Relaxed structures from a DFT study of CH2CH adsorbed on N/Ti-terminated TiN(100)

They can include metastable forms and reference structures, such as a clean host or a free molecule. Learned potentials proposed many of the starting structures, and made any amorphous part.

A slab (C2H3N48Ti48), relaxed in rev-vdW-DF2 with the first 48 atoms held:
101
Lattice="10.7848 0 0 -4.148 9.9552 0 0 0 25" pbc="T T F"
N 0.01 0 6
Ti 2.084 0.415 6
N 4.158 0.83 6
Ti 6.232 1.244 6
N 8.306 1.659 6
Ti -0.405 2.074 6
N 1.669 2.489 6
Ti 3.743 2.904 6
N 5.817 3.318 6
Ti 7.891 3.733 6
N -0.82 4.148 6
Ti 1.254 4.563 6
N 3.328 4.978 6
Ti 5.402 5.392 6
N 7.476 5.807 6
Ti -1.234 6.222 6
N 0.84 6.637 6
Ti 2.914 7.052 6
N 4.988 7.466 6
Ti 7.062 7.881 6
N -1.649 8.296 6
Ti 0.425 8.711 6
N 2.499 9.126 6
Ti 4.573 9.54 6
Ti 0.01 0 8.115
N 2.084 0.415 8.115
Ti 4.158 0.83 8.115
N 6.232 1.244 8.115
Ti 8.306 1.659 8.115
N -0.405 2.074 8.115
Ti 1.669 2.489 8.115
N 3.743 2.904 8.115
Ti 5.817 3.318 8.115
N 7.891 3.733 8.115
Ti -0.82 4.148 8.115
N 1.254 4.563 8.115
Ti 3.328 4.978 8.115
N 5.402 5.392 8.115
Ti 7.476 5.807 8.115
N -1.234 6.222 8.115
Ti 0.84 6.637 8.115
N 2.914 7.052 8.115
Ti 4.988 7.466 8.115
N 7.062 7.881 8.115
Ti -1.649 8.296 8.115
N 0.425 8.711 8.115
Ti 2.499 9.126 8.115
N 4.573 9.54 8.115
N 0.015 0.002 10.245
Ti 2.117 0.426 10.226
N 4.158 0.83 10.246
Ti 6.198 1.232 10.223
N 8.301 1.657 10.244
Ti -0.397 2.08 10.222
N 1.672 2.487 10.245
Ti 3.745 2.867 10.225
N 5.816 3.318 10.248
Ti 7.895 3.738 10.225
N -0.819 4.147 10.241
Ti 1.251 4.553 10.221
N 3.329 4.973 10.245
Ti 5.404 5.399 10.225
N 7.476 5.807 10.244
Ti -1.238 6.215 10.223
N 0.839 6.642 10.245
Ti 2.916 7.063 10.222
N 4.986 7.467 10.242
Ti 7.055 7.876 10.224
N -1.65 8.296 10.248
Ti 0.422 8.747 10.225
N 2.495 9.128 10.246
Ti 4.564 9.534 10.223
Ti 8.31 1.661 12.231
Ti 1.672 2.487 12.242
Ti 5.813 3.316 12.245
Ti -0.819 4.146 12.238
Ti 3.328 4.982 12.232
Ti 7.475 5.806 12.24
Ti 0.839 6.633 12.232
Ti 4.984 7.467 12.239
Ti -1.647 8.298 12.241
Ti 2.494 9.126 12.246
Ti -4.143 9.954 12.233
N 6.244 1.249 12.349
N 2.075 0.411 12.374
N -0.405 2.072 12.384
N 3.739 2.919 12.358
N 7.89 3.731 12.387
N 1.255 4.564 12.383
N 5.4 5.392 12.386
N -1.234 6.222 12.385
N 2.91 7.05 12.384
N 7.061 7.882 12.386
N 0.424 8.694 12.359
N 4.572 9.543 12.385
Ti 4.164 0.83 12.473
C 4.274 0.858 14.629
H 6.34 1.254 15.014
H 3.325 0.678 15.17
C 5.338 1.063 15.425
H 5.284 1.056 16.521

A slab (C2H3N48Ti48), relaxed in rev-vdW-DF2 with the first 48 atoms held:
101
Lattice="10.7848 0 0 -4.148 9.9552 0 0 0 25" pbc="T T F"
N 0.01 0 6
Ti 2.084 0.415 6
N 4.158 0.83 6
Ti 6.232 1.244 6
N 8.306 1.659 6
Ti -0.405 2.074 6
N 1.669 2.489 6
Ti 3.743 2.904 6
N 5.817 3.318 6
Ti 7.891 3.733 6
N -0.82 4.148 6
Ti 1.254 4.563 6
N 3.328 4.978 6
Ti 5.402 5.392 6
N 7.476 5.807 6
Ti -1.234 6.222 6
N 0.84 6.637 6
Ti 2.914 7.052 6
N 4.988 7.466 6
Ti 7.062 7.881 6
N -1.649 8.296 6
Ti 0.425 8.711 6
N 2.499 9.126 6
Ti 4.573 9.54 6
Ti 0.01 0 8.115
N 2.084 0.415 8.115
Ti 4.158 0.83 8.115
N 6.232 1.244 8.115
Ti 8.306 1.659 8.115
N -0.405 2.074 8.115
Ti 1.669 2.489 8.115
N 3.743 2.904 8.115
Ti 5.817 3.318 8.115
N 7.891 3.733 8.115
Ti -0.82 4.148 8.115
N 1.254 4.563 8.115
Ti 3.328 4.978 8.115
N 5.402 5.392 8.115
Ti 7.476 5.807 8.115
N -1.234 6.222 8.115
Ti 0.84 6.637 8.115
N 2.914 7.052 8.115
Ti 4.988 7.466 8.115
N 7.062 7.881 8.115
Ti -1.649 8.296 8.115
N 0.425 8.711 8.115
Ti 2.499 9.126 8.115
N 4.573 9.54 8.115
Ti 2.051 0.42 10.235
N 4.157 0.827 10.242
Ti 6.246 1.252 10.22
N 8.315 1.662 10.247
Ti -0.403 2.06 10.155
N 1.662 2.487 10.239
Ti 3.732 2.903 10.222
N 5.815 3.321 10.238
Ti 7.904 3.72 10.22
N -0.82 4.137 10.245
Ti 1.249 4.554 10.24
N 3.329 4.98 10.238
Ti 5.401 5.392 10.209
N 7.473 5.813 10.241
Ti -1.231 6.206 10.223
N 0.84 6.637 10.239
Ti 2.911 7.05 10.21
N 4.988 7.47 10.242
Ti 7.06 7.915 10.232
N -1.649 8.294 10.246
Ti 0.419 8.706 10.208
N 2.5 9.126 10.239
Ti 4.596 9.556 10.241
N 0.006 0.009 10.253
Ti 4.172 0.814 12.228
Ti 8.216 1.647 12.248
Ti 1.769 2.516 12.247
Ti 5.801 3.332 12.229
Ti -0.839 4.225 12.249
Ti 3.329 4.994 12.23
Ti 7.458 5.821 12.229
Ti 0.849 6.64 12.232
Ti 4.976 7.465 12.23
Ti -1.634 8.287 12.239
Ti 2.494 9.113 12.226
Ti -4.106 9.878 12.341
N 2.108 0.41 12.357
N 6.229 1.244 12.389
N 3.748 2.907 12.393
N 7.88 3.741 12.38
N 1.25 4.558 12.41
N 5.397 5.398 12.379
N -1.235 6.22 12.39
N 2.913 7.053 12.38
N 7.064 7.869 12.397
N 0.431 8.706 12.379
N 4.557 9.542 12.378
N -0.49 2.138 12.831
C 0.091 1.677 13.988
H 1.021 2.195 14.353
H 9.503 0.144 14.654
C 10.506 0.563 14.726
H 0.348 0.254 15.562
